Relaxed surfaces of SiGeNi6 (P4/mmm)

Miller indices refer to the conventional cell with roughly a = 3.5 Å, c = 7.0 Å. A slab's termination, or an adsorbate's site, needn't be the most stable one. Unless it was free, the lattice is the bulk crystal's, which may come from another functional.

A (001) slab with C added as an adsorbate (CGe4Ni24Si4), relaxed in RPBE with the first 24 atoms held:
33
Lattice="3.5714 3.5714 0 -3.5714 3.5714 0 0 0 26.4277" pbc="T T F"
Ge 0 0 5.765
Ni -1.786 1.786 5.755
Ni 1.786 1.786 5.755
Ge 0 3.571 5.765
Ni 0 1.786 7.566
Ni -1.786 3.571 7.566
Ni 1.786 3.571 7.566
Ni 0 5.357 7.566
Si 0 0 9.311
Ni -1.786 1.786 9.311
Ni 1.786 1.786 9.311
Si 0 3.571 9.311
Ni 0 1.786 11.045
Ni -1.786 3.571 11.045
Ni 1.786 3.571 11.045
Ni 0 5.357 11.045
Ge 0 0 12.883
Ni -1.786 1.786 12.883
Ni 1.786 1.786 12.883
Ge 0 3.571 12.883
Ni 0 1.786 14.721
Ni -1.786 3.571 14.721
Ni 1.786 3.571 14.721
Ni 0 5.357 14.721
Ni -1.786 1.786 16.442
Ni 1.786 1.786 16.443
Si 0 0 16.464
Si 0 3.571 16.464
Ni -0.029 1.786 18.175
Ni -1.786 3.542 18.175
Ni 1.786 3.6 18.175
Ni 0.029 5.357 18.175
C 1.786 1.786 18.552
